Relaxed surfaces of BIr24Zn24 (Pm)

Miller indices refer to the conventional cell with roughly a = 9.8 Å, b = 8.4 Å, c = 9.1 Å, beta = 113.7°. A slab's termination, or an adsorbate's site, needn't be the most stable one. Unless it was free, the lattice is the bulk crystal's, which may come from another functional.

A (100) slab (1 B, 24 Ir and 24 Zn atoms), relaxed in RPBE with the first 24 atoms held:
49
Lattice="8.4828 0 0 0 9.2157 0 0 0 21.598" pbc="T T F"
Ir 1.436 9.025 9.413
Ir 7.047 9.025 9.413
Ir 4.241 8.991 9.471
Ir 1.422 4.375 9.555
Ir 4.241 4.411 9.559
Ir 7.061 4.375 9.555
Zn 0 6.58 9.582
Zn 0 2.027 9.723
Zn 2.839 2.013 9.735
Zn 5.644 2.013 9.735
Zn 2.825 6.647 9.69
Zn 5.658 6.647 9.69
Zn 0 8.277 11.407
Zn 2.846 8.374 11.719
Zn 5.637 8.374 11.719
Zn 0 3.774 11.801
Zn 2.826 3.802 11.783
Zn 5.657 3.802 11.783
Ir 1.441 1.367 11.998
Ir 4.241 1.415 11.975
Ir 7.042 1.367 11.998
Ir 4.241 6.04 11.96
Ir 1.404 6.056 11.956
Ir 7.078 6.056 11.956
Zn 1.419 1.184 7.048
Zn 7.064 1.184 7.048
Zn 4.241 1.173 7.081
Zn 1.418 5.74 7.058
Zn 4.241 5.724 7.081
Zn 7.065 5.74 7.058
Ir 0 8.019 7.433
Ir 0 3.432 7.527
Ir 2.829 3.416 7.541
Ir 5.654 3.416 7.541
Ir 2.844 7.988 7.452
Ir 5.639 7.988 7.452
B 0 0.332 13.248
Ir 0 7.552 13.802
Ir 0 2.392 14.031
Ir 2.902 2.441 13.986
Ir 5.58 2.441 13.986
Ir 2.833 7.049 13.956
Ir 5.65 7.049 13.956
Zn 1.43 4.657 14.314
Zn 7.052 4.657 14.314
Zn 4.241 0.05 14.445
Zn 4.241 4.744 14.425
Zn 1.69 0.174 14.726
Zn 6.792 0.174 14.726

A (100) slab (1 B, 24 Ir and 24 Zn atoms), relaxed in RPBE with the first 24 atoms held:
49
Lattice="8.4828 0 0 0 9.2157 0 0 0 21.598" pbc="T T F"
Zn 1.419 1.184 5.798
Zn 4.241 1.173 5.831
Zn 7.064 1.184 5.798
Zn 1.418 5.74 5.808
Zn 4.241 5.724 5.831
Zn 7.065 5.74 5.808
Ir 0 8.019 6.183
Ir 2.844 7.988 6.202
Ir 5.639 7.988 6.202
Ir 0 3.432 6.277
Ir 2.829 3.416 6.291
Ir 5.654 3.416 6.291
Ir 1.436 9.025 8.163
Ir 4.241 8.991 8.221
Ir 7.047 9.025 8.163
Ir 1.422 4.375 8.305
Ir 4.241 4.411 8.309
Ir 7.061 4.375 8.305
Zn 0 6.58 8.332
Zn 2.825 6.647 8.44
Zn 5.658 6.647 8.44
Zn 0 2.027 8.473
Zn 2.839 2.013 8.485
Zn 5.644 2.013 8.485
Zn 0 8.429 10.182
Zn 2.819 3.93 10.529
Zn 5.663 3.93 10.529
Zn 2.832 8.497 10.462
Zn 5.651 8.497 10.462
Zn 0 3.889 10.559
Ir 4.241 1.521 10.738
Ir 1.429 1.48 10.765
Ir 7.054 1.48 10.765
Ir 4.241 6.142 10.754
Ir 1.381 6.167 10.764
Ir 7.102 6.167 10.764
B 0 0.453 12.029
Ir 0 7.681 12.584
Ir 2.903 2.56 12.739
Ir 5.58 2.56 12.739
Ir 2.836 7.177 12.724
Ir 5.647 7.177 12.724
Ir 0 2.511 12.8
Zn 1.438 4.766 13.089
Zn 7.045 4.766 13.089
Zn 4.241 0.176 13.191
Zn 4.241 4.857 13.191
Zn 1.695 0.302 13.502
Zn 6.788 0.302 13.502

A (100) slab (1 B, 24 Ir and 24 Zn atoms), relaxed in RPBE with the first 25 atoms held:
49
Lattice="8.4828 0 0 0 9.2157 0 0 0 21.598" pbc="T T F"
Zn 1.69 0.174 5.622
Zn 6.792 0.174 5.622
Zn 4.241 0.05 5.903
Zn 4.241 4.744 5.923
Zn 1.43 4.657 6.034
Zn 7.052 4.657 6.034
Ir 0 2.392 6.317
Ir 2.902 2.441 6.362
Ir 5.58 2.441 6.362
Ir 2.833 7.049 6.392
Ir 5.65 7.049 6.392
Ir 0 7.552 6.546
B 0 0.332 7.1
Ir 1.441 1.367 8.35
Ir 7.042 1.367 8.35
Ir 4.241 1.415 8.373
Ir 4.241 6.04 8.388
Ir 1.404 6.056 8.392
Ir 7.078 6.056 8.392
Zn 0 3.774 8.547
Zn 2.826 3.802 8.565
Zn 5.657 3.802 8.565
Zn 2.846 8.374 8.629
Zn 5.637 8.374 8.629
Zn 0 8.277 8.941
Zn 0 1.89 10.593
Zn 2.842 1.896 10.626
Zn 5.641 1.896 10.626
Zn 0 6.455 10.748
Zn 2.828 6.509 10.652
Zn 5.655 6.509 10.652
Ir 1.42 4.263 10.826
Ir 4.241 4.285 10.837
Ir 7.063 4.263 10.826
Ir 4.241 8.885 10.915
Ir 1.442 8.913 10.965
Ir 7.041 8.913 10.965
Ir 0 3.291 12.831
Ir 2.822 3.284 12.833
Ir 5.661 3.284 12.833
Ir 0 7.881 12.92
Ir 2.844 7.853 12.909
Ir 5.639 7.853 12.909
Zn 4.241 1.045 13.289
Zn 1.415 1.05 13.32
Zn 7.068 1.05 13.32
Zn 1.414 5.61 13.302
Zn 4.241 5.593 13.287
Zn 7.069 5.61 13.302

A (100) slab with Cl added as an adsorbate (1 B, 1 Cl, 24 Ir and 24 Zn atoms), relaxed in RPBE with the first 25 atoms held:
50
Lattice="8.4828 0 0 0 9.2157 0 0 0 21.598" pbc="T T F"
Zn 1.69 0.174 5.622
Zn 6.792 0.174 5.622
Zn 4.241 0.05 5.903
Zn 4.241 4.744 5.923
Zn 1.43 4.657 6.034
Zn 7.052 4.657 6.034
Ir 0 2.392 6.317
Ir 2.902 2.441 6.362
Ir 5.58 2.441 6.362
Ir 2.833 7.049 6.392
Ir 5.65 7.049 6.392
Ir 0 7.552 6.546
B 0 0.332 7.1
Ir 1.441 1.367 8.35
Ir 7.042 1.367 8.35
Ir 4.241 1.415 8.373
Ir 4.241 6.04 8.388
Ir 1.404 6.056 8.392
Ir 7.078 6.056 8.392
Zn 0 3.774 8.547
Zn 2.826 3.802 8.565
Zn 5.657 3.802 8.565
Zn 2.846 8.374 8.629
Zn 5.637 8.374 8.629
Zn 0 8.277 8.941
Zn 0 1.879 10.598
Zn 2.833 1.891 10.622
Zn 5.65 1.891 10.622
Zn 2.825 6.53 10.668
Zn 5.658 6.53 10.668
Ir 1.418 4.278 10.802
Ir 4.241 4.292 10.812
Ir 7.065 4.278 10.802
Zn 0 6.475 10.754
Ir 4.241 8.88 10.927
Ir 1.442 8.882 10.994
Ir 7.041 8.882 10.994
Ir 0 3.313 12.808
Ir 2.785 3.331 12.824
Ir 5.697 3.331 12.824
Ir 0 7.89 12.973
Ir 2.848 7.928 12.97
Ir 5.635 7.928 12.97
Zn 4.241 5.553 13.146
Zn 4.241 1.166 13.212
Zn 1.399 1.092 13.319
Zn 7.084 1.092 13.319
Zn 1.382 5.634 13.267
Zn 7.101 5.634 13.267
Cl 4.241 7.602 15.064

A (100) slab with Cl added as an adsorbate (1 B, 1 Cl, 24 Ir and 24 Zn atoms), relaxed in RPBE with the first 24 atoms held:
50
Lattice="8.4828 0 0 0 9.2157 0 0 0 21.598" pbc="T T F"
Zn 1.419 1.184 5.798
Zn 4.241 1.173 5.831
Zn 7.064 1.184 5.798
Zn 1.418 5.74 5.808
Zn 4.241 5.724 5.831
Zn 7.065 5.74 5.808
Ir 0 8.019 6.183
Ir 2.844 7.988 6.202
Ir 5.639 7.988 6.202
Ir 0 3.432 6.277
Ir 2.829 3.416 6.291
Ir 5.654 3.416 6.291
Ir 1.436 9.025 8.163
Ir 4.241 8.991 8.221
Ir 7.047 9.025 8.163
Ir 1.422 4.375 8.305
Ir 4.241 4.411 8.309
Ir 7.061 4.375 8.305
Zn 0 6.58 8.332
Zn 2.825 6.647 8.44
Zn 5.658 6.647 8.44
Zn 0 2.027 8.473
Zn 2.839 2.013 8.485
Zn 5.644 2.013 8.485
Zn -0.001 8.422 10.178
Zn 2.823 3.894 10.547
Zn 5.66 3.893 10.546
Zn 2.829 8.484 10.454
Zn 5.654 8.485 10.453
Zn 0 3.856 10.554
Ir 1.383 6.133 10.725
Ir 4.243 6.123 10.719
Ir 7.102 6.133 10.726
Ir 1.443 1.481 10.802
Ir 4.242 1.516 10.761
Ir 7.041 1.482 10.801
B 0.006 0.421 12.042
Ir 0.002 7.63 12.557
Ir 2.8 7.115 12.704
Ir 5.685 7.117 12.704
Ir 0.001 2.481 12.824
Ir 2.871 2.472 12.803
Ir 5.611 2.472 12.803
Zn 4.242 0.047 13.112
Zn 7.095 4.75 13.056
Zn 1.387 4.752 13.056
Zn 4.242 4.904 13.058
Zn 1.687 0.193 13.535
Zn 6.801 0.196 13.526
Cl 4.243 2.926 14.887

A (100) slab with Cl added as an adsorbate (1 B, 1 Cl, 24 Ir and 24 Zn atoms), relaxed in RPBE with the first 24 atoms held:
50
Lattice="8.4828 0 0 0 9.2157 0 0 0 21.598" pbc="T T F"
Zn 1.419 1.184 5.798
Zn 4.241 1.173 5.831
Zn 7.064 1.184 5.798
Zn 1.418 5.74 5.808
Zn 4.241 5.724 5.831
Zn 7.065 5.74 5.808
Ir 0 8.019 6.183
Ir 2.844 7.988 6.202
Ir 5.639 7.988 6.202
Ir 0 3.432 6.277
Ir 2.829 3.416 6.291
Ir 5.654 3.416 6.291
Ir 1.436 9.025 8.163
Ir 4.241 8.991 8.221
Ir 7.047 9.025 8.163
Ir 1.422 4.375 8.305
Ir 4.241 4.411 8.309
Ir 7.061 4.375 8.305
Zn 0 6.58 8.332
Zn 2.825 6.647 8.44
Zn 5.658 6.647 8.44
Zn 0 2.027 8.473
Zn 2.839 2.013 8.485
Zn 5.644 2.013 8.485
Zn 0 8.421 10.18
Zn 2.82 3.914 10.522
Zn 5.662 3.914 10.522
Zn 2.827 8.492 10.462
Zn 5.656 8.492 10.462
Zn 0 3.876 10.589
Ir 4.241 1.516 10.737
Ir 4.241 6.132 10.744
Ir 1.412 1.489 10.777
Ir 7.071 1.489 10.777
Ir 1.378 6.152 10.757
Ir 7.104 6.152 10.757
B 0 0.445 12.041
Ir 0 7.682 12.575
Ir 2.92 2.513 12.742
Ir 5.563 2.513 12.742
Ir 2.853 7.165 12.721
Ir 5.63 7.165 12.721
Ir 0 2.447 12.898
Zn 1.601 4.797 13.005
Zn 6.882 4.797 13.005
Zn 4.241 0.147 13.24
Zn 4.241 4.83 13.221
Zn 1.711 0.242 13.505
Zn 6.772 0.242 13.505
Cl 0 3.894 14.885

A (100) slab with Cl added as an adsorbate (1 B, 1 Cl, 24 Ir and 24 Zn atoms), relaxed in RPBE with the first 25 atoms held:
50
Lattice="8.4828 0 0 0 9.2157 0 0 0 21.598" pbc="T T F"
Zn 1.69 0.174 5.622
Zn 6.792 0.174 5.622
Zn 4.241 0.05 5.903
Zn 4.241 4.744 5.923
Zn 1.43 4.657 6.034
Zn 7.052 4.657 6.034
Ir 0 2.392 6.317
Ir 2.902 2.441 6.362
Ir 5.58 2.441 6.362
Ir 2.833 7.049 6.392
Ir 5.65 7.049 6.392
Ir 0 7.552 6.546
B 0 0.332 7.1
Ir 1.441 1.367 8.35
Ir 7.042 1.367 8.35
Ir 4.241 1.415 8.373
Ir 4.241 6.04 8.388
Ir 1.404 6.056 8.392
Ir 7.078 6.056 8.392
Zn 0 3.774 8.547
Zn 2.826 3.802 8.565
Zn 5.657 3.802 8.565
Zn 2.846 8.374 8.629
Zn 5.637 8.374 8.629
Zn 0 8.277 8.941
Zn 0 1.913 10.618
Zn 2.835 1.91 10.622
Zn 5.647 1.91 10.622
Zn 0 6.474 10.742
Zn 2.829 6.513 10.651
Zn 5.654 6.513 10.651
Ir 1.396 4.271 10.845
Ir 4.241 4.279 10.842
Ir 7.086 4.271 10.845
Ir 4.241 8.897 10.902
Ir 1.441 8.926 10.952
Ir 7.042 8.926 10.952
Ir 2.855 3.319 12.835
Ir 5.628 3.319 12.835
Ir 0 3.311 12.903
Ir 0 7.905 12.915
Ir 2.854 7.879 12.904
Ir 5.628 7.879 12.904
Zn 1.508 1.018 13.274
Zn 6.975 1.018 13.274
Zn 4.241 1.058 13.3
Zn 4.241 5.632 13.292
Zn 1.427 5.654 13.268
Zn 7.055 5.654 13.268
Cl 0 2.338 15.156

A (100) slab with OH added as an adsorbate (1 B, 1 H, 24 Ir, 1 O and 24 Zn atoms), relaxed in RPBE with the first 24 atoms held:
51
Lattice="8.4828 0 0 0 9.2157 0 0 0 21.598" pbc="T T F"
Zn 1.419 1.184 5.798
Zn 4.241 1.173 5.831
Zn 7.064 1.184 5.798
Zn 1.418 5.74 5.808
Zn 4.241 5.724 5.831
Zn 7.065 5.74 5.808
Ir 0 8.019 6.183
Ir 2.844 7.988 6.202
Ir 5.639 7.988 6.202
Ir 0 3.432 6.277
Ir 2.829 3.416 6.291
Ir 5.654 3.416 6.291
Ir 1.436 9.025 8.163
Ir 4.241 8.991 8.221
Ir 7.047 9.025 8.163
Ir 1.422 4.375 8.305
Ir 4.241 4.411 8.309
Ir 7.061 4.375 8.305
Zn 0 6.58 8.332
Zn 2.825 6.647 8.44
Zn 5.658 6.647 8.44
Zn 0 2.027 8.473
Zn 2.839 2.013 8.485
Zn 5.644 2.013 8.485
Zn 0 8.395 10.2
Zn 2.82 3.95 10.532
Zn 5.663 3.95 10.532
Zn 2.823 8.511 10.451
Zn 5.659 8.511 10.451
Zn 0 3.902 10.612
Ir 1.429 1.504 10.741
Ir 4.241 1.529 10.709
Ir 7.054 1.504 10.741
Ir 4.241 6.163 10.735
Ir 1.374 6.166 10.799
Ir 7.108 6.166 10.799
B 0 0.416 11.972
Ir 2.873 2.568 12.727
Ir 5.609 2.568 12.727
Ir 2.868 7.227 12.703
Ir 5.615 7.227 12.703
Ir 0 7.707 12.656
Ir 0 2.382 12.826
Zn 4.241 4.857 13.14
Zn 4.241 0.237 13.154
Zn 1.543 4.745 13.197
Zn 6.94 4.745 13.197
Zn 1.691 0.318 13.527
Zn 6.792 0.318 13.527
O 0 5.74 14.108
H 0 5.903 15.067

A (100) slab with OH added as an adsorbate (1 B, 1 H, 24 Ir, 1 O and 24 Zn atoms), relaxed in RPBE with the first 24 atoms held:
51
Lattice="8.4828 0 0 0 9.2157 0 0 0 21.598" pbc="T T F"
Zn 1.419 1.184 5.798
Zn 4.241 1.173 5.831
Zn 7.064 1.184 5.798
Zn 1.418 5.74 5.808
Zn 4.241 5.724 5.831
Zn 7.065 5.74 5.808
Ir 0 8.019 6.183
Ir 2.844 7.988 6.202
Ir 5.639 7.988 6.202
Ir 0 3.432 6.277
Ir 2.829 3.416 6.291
Ir 5.654 3.416 6.291
Ir 1.436 9.025 8.163
Ir 4.241 8.991 8.221
Ir 7.047 9.025 8.163
Ir 1.422 4.375 8.305
Ir 4.241 4.411 8.309
Ir 7.061 4.375 8.305
Zn 0 6.58 8.332
Zn 2.825 6.647 8.44
Zn 5.658 6.647 8.44
Zn 0 2.027 8.473
Zn 2.839 2.013 8.485
Zn 5.644 2.013 8.485
Zn 0 8.404 10.175
Zn 2.818 3.946 10.537
Zn 5.665 3.946 10.537
Zn 2.827 8.505 10.454
Zn 5.655 8.505 10.454
Zn 0 3.899 10.623
Ir 1.432 1.497 10.746
Ir 4.241 1.53 10.716
Ir 7.05 1.497 10.746
Ir 4.241 6.158 10.748
Ir 1.375 6.161 10.801
Ir 7.108 6.161 10.801
B 0 0.426 11.986
Ir 0 7.698 12.599
Ir 2.857 2.577 12.731
Ir 5.626 2.577 12.731
Ir 2.852 7.216 12.714
Ir 5.63 7.216 12.714
Ir 0 2.362 12.832
Zn 4.241 0.236 13.152
Zn 4.241 4.85 13.151
Zn 1.531 4.782 13.301
Zn 6.952 4.782 13.301
Zn 1.691 0.297 13.535
Zn 6.792 0.297 13.535
O 0 5.311 14.499
H 0 6.254 14.76

A (10-1) slab (2 B, 48 Ir and 48 Zn atoms), relaxed in RPBE with the first 49 atoms held:
98
Lattice="8.4828 0 0 0 10.4619 0 0 0 29.8649" pbc="T T F"
Zn 0 5.683 6.143
Zn 2.812 5.682 6.129
Zn 5.671 5.682 6.129
Zn 4.241 0.545 6.168
Zn 1.334 0.572 6.249
Zn 7.149 0.572 6.249
Ir 2.835 2.144 7.608
Ir 5.648 2.144 7.608
Ir 1.416 7.318 7.56
Ir 4.241 7.288 7.589
Ir 7.066 7.318 7.56
Ir 2.852 9.48 7.688
Ir 5.631 9.48 7.688
Ir 1.4 4.318 7.819
Ir 4.241 4.335 7.778
Ir 7.083 4.318 7.819
Ir 0 9.489 7.808
Ir 0 2.055 8.085
Zn 1.702 0.564 9.382
Zn 6.781 0.564 9.382
Zn 4.241 0.778 9.419
Zn 0 6.167 9.45
Zn 2.825 6.04 9.453
Zn 5.658 6.04 9.453
Zn 2.846 3.419 9.935
Zn 5.637 3.419 9.935
Zn 1.429 8.528 9.934
Zn 7.054 8.528 9.934
Zn 4.241 8.572 9.929
Zn 0 3.738 10.007
B 0 1.615 10.217
Ir 0 10.232 11.527
Ir 4.241 5.058 11.593
Ir 2.855 10.229 11.621
Ir 5.627 10.229 11.621
Ir 1.441 2.073 11.708
Ir 7.042 2.073 11.708
Ir 1.436 5.091 11.652
Ir 7.047 5.091 11.652
Ir 4.241 2.07 11.761
Ir 2.838 7.333 11.812
Ir 5.645 7.333 11.812
Ir 0 7.343 11.855
Zn 0 3.714 13.416
Zn 2.839 3.71 13.398
Zn 5.644 3.71 13.398
Zn 4.241 8.943 13.474
Zn 1.401 8.968 13.473
Zn 7.081 8.968 13.473
Zn 0 1.036 13.89
Zn 2.825 1.042 13.924
Zn 5.658 1.042 13.924
Zn 4.241 6.299 13.937
Zn 1.389 6.327 14.008
Zn 7.093 6.327 14.008
Ir 1.424 2.685 15.529
Ir 7.058 2.685 15.529
Ir 4.241 2.661 15.565
Ir 2.829 7.964 15.591
Ir 5.654 7.964 15.591
Ir 2.858 4.919 15.713
Ir 5.625 4.919 15.713
Ir 0 4.935 15.775
Ir 1.405 10.219 15.791
Ir 4.241 10.223 15.77
Ir 7.078 10.219 15.791
Ir 0 7.914 16.011
Zn 2.823 1.414 17.431
Zn 5.66 1.414 17.431
Zn 0 1.559 17.411
Zn 1.674 6.427 17.371
Zn 6.809 6.427 17.371
Zn 4.241 6.63 17.393
Zn 1.447 3.912 17.922
Zn 7.036 3.912 17.922
Zn 4.241 3.977 17.933
Zn 2.848 9.273 17.953
Zn 5.635 9.273 17.953
Zn 0 9.61 18.019
B 0 7.485 18.192
Ir 0 5.636 19.441
Ir 4.241 0.503 19.587
Ir 2.863 5.669 19.611
Ir 5.62 5.669 19.611
Ir 1.424 0.533 19.676
Ir 7.059 0.533 19.676
Ir 1.448 7.873 19.684
Ir 7.034 7.873 19.684
Ir 0 2.707 19.797
Ir 2.843 2.698 19.79
Ir 5.64 2.698 19.79
Ir 4.241 7.887 19.757
Zn 1.392 4.336 21.237
Zn 7.091 4.336 21.237
Zn 0 9.44 21.169
Zn 2.843 9.514 21.193
Zn 5.64 9.514 21.193
Zn 4.241 4.276 21.286

A (10-1) slab (2 B, 48 Ir and 48 Zn atoms), relaxed in RPBE with the first 49 atoms held:
98
Lattice="8.4828 0 0 0 10.4619 0 0 0 29.8649" pbc="T T F"
Zn 1.398 4.342 6.127
Zn 4.241 4.28 6.08
Zn 7.085 4.342 6.127
Zn 0 9.45 6.2
Zn 2.848 9.525 6.177
Zn 5.635 9.525 6.177
Ir 0 2.713 7.559
Ir 2.844 2.706 7.582
Ir 5.639 2.706 7.582
Ir 4.241 7.9 7.621
Ir 1.426 0.538 7.696
Ir 7.057 0.538 7.696
Ir 1.452 7.884 7.682
Ir 7.031 7.884 7.682
Ir 4.241 0.506 7.794
Ir 2.865 5.675 7.754
Ir 5.618 5.675 7.754
Ir 0 5.645 7.913
B 0 7.486 9.167
Zn 0 9.61 9.35
Zn 1.429 3.92 9.45
Zn 7.054 3.92 9.45
Zn 2.846 9.273 9.45
Zn 5.637 9.273 9.45
Zn 4.241 3.964 9.455
Zn 2.825 1.432 9.931
Zn 5.658 1.432 9.931
Zn 0 1.559 9.934
Zn 1.679 6.44 9.98
Zn 6.804 6.44 9.98
Zn 4.241 6.632 9.965
Ir 0 7.904 11.346
Ir 0 4.938 11.578
Ir 2.855 4.925 11.644
Ir 5.628 4.925 11.644
Ir 1.404 10.227 11.576
Ir 4.241 10.231 11.591
Ir 7.078 10.227 11.576
Ir 1.422 2.684 11.831
Ir 4.241 2.663 11.802
Ir 7.061 2.684 11.831
Ir 2.828 7.963 11.776
Ir 5.654 7.963 11.776
Zn 2.826 1.042 13.441
Zn 5.657 1.042 13.441
Zn 1.388 6.33 13.354
Zn 4.241 6.301 13.424
Zn 7.095 6.33 13.354
Zn 0 1.041 13.474
Zn 0 3.719 13.948
Zn 4.241 8.943 13.888
Zn 1.405 8.972 13.892
Zn 7.077 8.972 13.892
Zn 2.84 3.712 13.967
Zn 5.643 3.712 13.967
Ir 0 7.345 15.506
Ir 4.241 2.066 15.597
Ir 2.842 7.34 15.561
Ir 5.641 7.34 15.561
Ir 1.44 2.066 15.65
Ir 7.043 2.066 15.65
Ir 1.44 5.104 15.701
Ir 7.043 5.104 15.701
Ir 2.86 10.233 15.745
Ir 5.622 10.233 15.745
Ir 4.241 5.071 15.766
Ir 0 10.233 15.829
B 0 1.6 17.15
Zn 0 3.746 17.318
Zn 2.848 3.432 17.408
Zn 5.634 3.432 17.408
Zn 1.426 8.53 17.423
Zn 7.057 8.53 17.423
Zn 4.241 8.59 17.457
Zn 2.826 6.034 17.944
Zn 5.657 6.034 17.944
Zn 0 6.159 17.934
Zn 1.708 0.564 17.982
Zn 6.775 0.564 17.982
Zn 4.241 0.787 17.982
Ir 0 2.061 19.263
Ir 1.396 4.32 19.536
Ir 7.086 4.32 19.536
Ir 4.241 4.336 19.591
Ir 0 9.496 19.553
Ir 2.85 9.487 19.688
Ir 5.633 9.487 19.688
Ir 2.831 2.152 19.754
Ir 5.652 2.152 19.754
Ir 1.415 7.327 19.81
Ir 4.241 7.297 19.795
Ir 7.068 7.327 19.81
Zn 1.328 0.585 21.117
Zn 7.155 0.585 21.117
Zn 4.241 0.561 21.2
Zn 0 5.684 21.219
Zn 2.805 5.681 21.234
Zn 5.677 5.681 21.234

A (10-1) slab with Cl added as an adsorbate (2 B, 1 Cl, 48 Ir and 48 Zn atoms), relaxed in RPBE with the first 49 atoms held:
99
Lattice="8.4828 0 0 0 10.4619 0 0 0 29.8649" pbc="T T F"
Zn 1.398 4.342 6.127
Zn 4.241 4.28 6.08
Zn 7.085 4.342 6.127
Zn 0 9.45 6.2
Zn 2.848 9.525 6.177
Zn 5.635 9.525 6.177
Ir 0 2.713 7.559
Ir 2.844 2.706 7.582
Ir 5.639 2.706 7.582
Ir 4.241 7.9 7.621
Ir 1.426 0.538 7.696
Ir 7.057 0.538 7.696
Ir 1.452 7.884 7.682
Ir 7.031 7.884 7.682
Ir 4.241 0.506 7.794
Ir 2.865 5.675 7.754
Ir 5.618 5.675 7.754
Ir 0 5.645 7.913
B 0 7.486 9.167
Zn 0 9.61 9.35
Zn 1.429 3.92 9.45
Zn 7.054 3.92 9.45
Zn 2.846 9.273 9.45
Zn 5.637 9.273 9.45
Zn 4.241 3.964 9.455
Zn 2.825 1.432 9.931
Zn 5.658 1.432 9.931
Zn 0 1.559 9.934
Zn 1.679 6.44 9.98
Zn 6.804 6.44 9.98
Zn 4.241 6.632 9.965
Ir 0 7.904 11.346
Ir 0 4.938 11.578
Ir 2.855 4.925 11.644
Ir 5.628 4.925 11.644
Ir 1.404 10.227 11.576
Ir 4.241 10.231 11.591
Ir 7.078 10.227 11.576
Ir 1.422 2.684 11.831
Ir 4.241 2.663 11.802
Ir 7.061 2.684 11.831
Ir 2.828 7.963 11.776
Ir 5.654 7.963 11.776
Zn 2.826 1.042 13.441
Zn 5.657 1.042 13.441
Zn 1.388 6.33 13.354
Zn 4.241 6.301 13.424
Zn 7.095 6.33 13.354
Zn 0 1.041 13.474
Zn 0 3.722 13.948
Zn 4.241 8.946 13.886
Zn 1.407 8.973 13.889
Zn 7.076 8.973 13.889
Zn 2.84 3.715 13.966
Zn 5.643 3.715 13.966
Ir 0 7.353 15.507
Ir 4.241 2.074 15.598
Ir 2.842 7.347 15.557
Ir 5.641 7.347 15.557
Ir 1.441 2.072 15.654
Ir 7.042 2.072 15.654
Ir 1.441 5.11 15.697
Ir 7.042 5.11 15.697
Ir 2.861 10.237 15.745
Ir 5.622 10.237 15.745
Ir 4.241 5.077 15.764
Ir 0 10.236 15.826
B 0 1.597 17.155
Zn 0 3.753 17.311
Zn 2.847 3.442 17.403
Zn 5.635 3.442 17.403
Zn 1.433 8.536 17.416
Zn 7.05 8.536 17.416
Zn 4.241 8.596 17.451
Zn 2.825 6.044 17.944
Zn 5.658 6.044 17.944
Zn 0 6.17 17.931
Zn 1.711 0.57 17.978
Zn 6.772 0.57 17.978
Zn 4.241 0.794 17.981
Ir 0 2.066 19.264
Ir 1.393 4.317 19.531
Ir 7.089 4.317 19.531
Ir 0 9.523 19.534
Ir 4.241 4.322 19.582
Ir 2.846 9.505 19.696
Ir 5.637 9.505 19.696
Ir 2.819 2.149 19.756
Ir 5.664 2.149 19.756
Ir 4.241 7.32 19.793
Ir 1.41 7.351 19.805
Ir 7.073 7.351 19.805
Zn 1.378 0.558 21.205
Zn 4.241 0.574 21.205
Zn 7.105 0.558 21.205
Zn 0 5.695 21.206
Zn 2.807 5.688 21.214
Zn 5.676 5.688 21.214
Cl 0 0.744 23.132

A (10-1) slab with Cl added as an adsorbate (2 B, 1 Cl, 48 Ir and 48 Zn atoms), relaxed in RPBE with the first 49 atoms held:
99
Lattice="8.4828 0 0 0 10.4619 0 0 0 29.8649" pbc="T T F"
Zn 0 5.683 6.143
Zn 2.812 5.682 6.129
Zn 5.671 5.682 6.129
Zn 4.241 0.545 6.168
Zn 1.334 0.572 6.249
Zn 7.149 0.572 6.249
Ir 2.835 2.144 7.608
Ir 5.648 2.144 7.608
Ir 1.416 7.318 7.56
Ir 4.241 7.288 7.589
Ir 7.066 7.318 7.56
Ir 2.852 9.48 7.688
Ir 5.631 9.48 7.688
Ir 1.4 4.318 7.819
Ir 4.241 4.335 7.778
Ir 7.083 4.318 7.819
Ir 0 9.489 7.808
Ir 0 2.055 8.085
Zn 1.702 0.564 9.382
Zn 6.781 0.564 9.382
Zn 4.241 0.778 9.419
Zn 0 6.167 9.45
Zn 2.825 6.04 9.453
Zn 5.658 6.04 9.453
Zn 2.846 3.419 9.935
Zn 5.637 3.419 9.935
Zn 1.429 8.528 9.934
Zn 7.054 8.528 9.934
Zn 4.241 8.572 9.929
Zn 0 3.738 10.007
B 0 1.615 10.217
Ir 0 10.232 11.527
Ir 4.241 5.058 11.593
Ir 2.855 10.229 11.621
Ir 5.627 10.229 11.621
Ir 1.441 2.073 11.708
Ir 7.042 2.073 11.708
Ir 1.436 5.091 11.652
Ir 7.047 5.091 11.652
Ir 4.241 2.07 11.761
Ir 2.838 7.333 11.812
Ir 5.645 7.333 11.812
Ir 0 7.343 11.855
Zn 0 3.714 13.416
Zn 2.839 3.71 13.398
Zn 5.644 3.71 13.398
Zn 4.241 8.943 13.474
Zn 1.401 8.968 13.473
Zn 7.081 8.968 13.473
Zn 0 1.031 13.888
Zn 2.829 1.037 13.924
Zn 5.654 1.037 13.924
Zn 4.241 6.298 13.936
Zn 1.393 6.327 14.005
Zn 7.09 6.327 14.005
Ir 1.426 2.679 15.522
Ir 7.056 2.679 15.522
Ir 4.241 2.656 15.571
Ir 2.83 7.958 15.593
Ir 5.653 7.958 15.593
Ir 2.859 4.917 15.715
Ir 5.623 4.917 15.715
Ir 0 4.934 15.764
Ir 1.407 10.215 15.788
Ir 4.241 10.218 15.774
Ir 7.076 10.215 15.788
Ir 0 7.909 16.013
Zn 2.822 1.411 17.431
Zn 5.661 1.411 17.431
Zn 0 1.549 17.39
Zn 1.674 6.425 17.37
Zn 6.809 6.425 17.37
Zn 4.241 6.623 17.393
Zn 1.455 3.912 17.9
Zn 7.028 3.912 17.9
Zn 4.241 3.973 17.938
Zn 2.851 9.269 17.962
Zn 5.632 9.269 17.962
Zn 0 9.614 18.016
B 0 7.494 18.181
Ir 0 5.617 19.429
Ir 4.241 0.53 19.594
Ir 2.85 5.651 19.629
Ir 5.633 5.651 19.629
Ir 1.421 0.542 19.67
Ir 7.061 0.542 19.67
Ir 0 2.729 19.744
Ir 1.44 7.851 19.682
Ir 7.043 7.851 19.682
Ir 2.83 2.712 19.802
Ir 5.653 2.712 19.802
Ir 4.241 7.856 19.757
Zn 0 9.44 21.154
Zn 2.843 9.506 21.167
Zn 5.64 9.506 21.167
Zn 1.405 4.326 21.324
Zn 4.241 4.269 21.297
Zn 7.078 4.326 21.324
Cl 0 4.529 23.244
